Relaxed structures: I-4 Ni3P(110) on P63/mmc Mg(0001)

5 cells of Ni3P(110) on 16 of Mg(0001), with [1-1-5] along [11-20]; the film is strained by +0.8% and +0.5% in the plane and −0.4% along its normal. The learned potential PET-MAD placed the film on the substrate, for up to three pairs of terminations. DFT then relaxed up to 6 Å on each side of the interface, with the rest of the substrate held and the rest of the film rigid, and the same atoms of each slab alone.

The strained slab of I-4 Ni3P(110) alone (120 Ni and 40 P atoms), relaxed in r2SCAN+rVV10:
160
Lattice="12.567 0 0 -6.2835 10.8834 0 0 0 24" pbc="T T F"
Ni 11.398 0.405 6.646
Ni 2.601 2.582 6.646
Ni 6.371 4.758 6.646
Ni -2.425 6.935 6.646
Ni 1.345 9.112 6.646
Ni 7.282 0.833 6.688
Ni -1.515 3.01 6.688
Ni 2.255 5.186 6.688
Ni 6.025 7.363 6.688
Ni -2.772 9.54 6.688
P 0.388 2.047 6.796
P 4.159 4.224 6.796
P 7.929 6.4 6.796
P -0.868 8.577 6.796
P 2.902 10.754 6.796
Ni 1.417 0.123 6.913
Ni 5.187 2.3 6.913
Ni 8.957 4.477 6.913
Ni 0.16 6.654 6.913
Ni 3.931 8.83 6.914
P 3.6 0.733 7.19
P 7.37 2.909 7.19
P -1.427 5.086 7.19
P 2.343 7.263 7.19
P 6.113 9.44 7.19
Ni 9.278 1.898 7.673
Ni 0.481 4.075 7.673
Ni 4.251 6.252 7.673
Ni -4.546 8.428 7.673
Ni -0.776 10.605 7.674
Ni 1.661 1.8 8.686
Ni 5.431 3.977 8.686
Ni -3.366 6.153 8.686
Ni 0.404 8.33 8.686
Ni 4.174 10.507 8.686
Ni -0.87 1.779 8.752
Ni 2.899 3.956 8.752
Ni 6.67 6.133 8.752
Ni -2.127 8.309 8.752
Ni 1.643 10.486 8.752
Ni 6.728 1.699 9.031
Ni -2.069 3.875 9.032
Ni 1.701 6.052 9.031
Ni 5.471 8.229 9.032
Ni -3.326 10.405 9.032
Ni 4.22 1.687 9.149
Ni 7.99 3.864 9.149
Ni -0.807 6.041 9.149
Ni 2.963 8.217 9.149
Ni -5.833 10.394 9.149
Ni 9.377 1.618 10.069
Ni 0.58 3.795 10.069
Ni 4.35 5.972 10.069
Ni -4.447 8.148 10.069
Ni -0.676 10.325 10.069
P 0.474 1.564 10.413
P 4.243 3.741 10.413
P 8.014 5.917 10.413
P -0.783 8.094 10.413
P 2.987 10.271 10.413
P 3.836 0.382 10.907
P 7.606 2.559 10.907
P -1.191 4.735 10.907
P 2.579 6.912 10.907
P 6.349 9.088 10.907
Ni 11.364 0.12 10.975
Ni 2.568 2.297 10.975
Ni 6.338 4.474 10.976
Ni -2.459 6.65 10.976
Ni 1.311 8.827 10.976
Ni 7.501 0.402 11.329
Ni 5.454 1.985 11.313
Ni -1.296 2.578 11.329
Ni 9.224 4.161 11.313
Ni 2.475 4.755 11.329
Ni 0.427 6.338 11.313
Ni 6.245 6.931 11.329
Ni 4.197 8.515 11.313
Ni -2.552 9.108 11.329
Ni -4.599 10.691 11.313
Ni 0.648 1.62 12.637
Ni 4.418 3.797 12.637
Ni 8.188 5.973 12.637
Ni -0.609 8.15 12.637
Ni 3.161 10.327 12.637
Ni 9.064 2.018 12.698
Ni 0.267 4.194 12.698
Ni 4.037 6.371 12.698
Ni -4.76 8.548 12.698
Ni -0.99 10.724 12.698
Ni 3.214 1.151 13.013
Ni 6.984 3.328 13.013
Ni -1.812 5.504 13.013
Ni 1.958 7.681 13.013
Ni 5.728 9.858 13.013
P 11.003 1.038 13.053
P 2.206 3.214 13.053
P 5.976 5.391 13.053
P -2.821 7.568 13.053
P 0.949 9.744 13.053
P 5.289 1.891 13.579
P 9.059 4.068 13.579
P 0.262 6.244 13.579
P 4.032 8.421 13.579
P -4.765 10.598 13.579
Ni 7.285 0.864 13.908
Ni -1.512 3.041 13.908
Ni 2.258 5.217 13.908
Ni 6.029 7.394 13.908
Ni -2.768 9.571 13.908
Ni -0.24 0.722 14.813
Ni 3.53 2.899 14.813
Ni 7.3 5.075 14.813
Ni -1.497 7.252 14.813
Ni 2.273 9.429 14.813
Ni 9.835 0.699 14.939
Ni 1.038 2.876 14.939
Ni 4.808 5.053 14.939
Ni -3.989 7.229 14.939
Ni -0.219 9.406 14.939
Ni 4.848 0.6 15.23
Ni 8.618 2.776 15.23
Ni -0.179 4.953 15.23
Ni 3.591 7.13 15.23
Ni -5.206 9.306 15.23
Ni 2.353 0.62 15.295
Ni 6.123 2.797 15.295
Ni -2.674 4.974 15.295
Ni 1.096 7.15 15.295
Ni 4.866 9.327 15.295
Ni 7.493 0.636 16.299
Ni -1.304 2.813 16.299
Ni 2.466 4.99 16.299
Ni 6.236 7.167 16.299
Ni -2.561 9.343 16.299
P 11.189 0.648 16.775
P 2.392 2.825 16.775
P 6.162 5.002 16.775
P -2.635 7.178 16.775
P 1.135 9.355 16.775
Ni 0.765 1.261 17.076
Ni 4.535 3.438 17.076
Ni 8.306 5.614 17.076
Ni -0.491 7.791 17.076
Ni 3.279 9.967 17.076
P 5.697 1.58 17.176
P 9.467 3.757 17.176
P 0.67 5.933 17.176
P 4.441 8.11 17.176
P -4.356 10.287 17.176
Ni 3.511 1.045 17.341
Ni 9.352 1.623 17.3
Ni 7.281 3.222 17.341
Ni 0.556 3.8 17.3
Ni -1.516 5.399 17.341
Ni 4.326 5.977 17.3
Ni 2.254 7.576 17.341
Ni -4.471 8.154 17.3
Ni 6.024 9.752 17.341
Ni -0.701 10.33 17.3
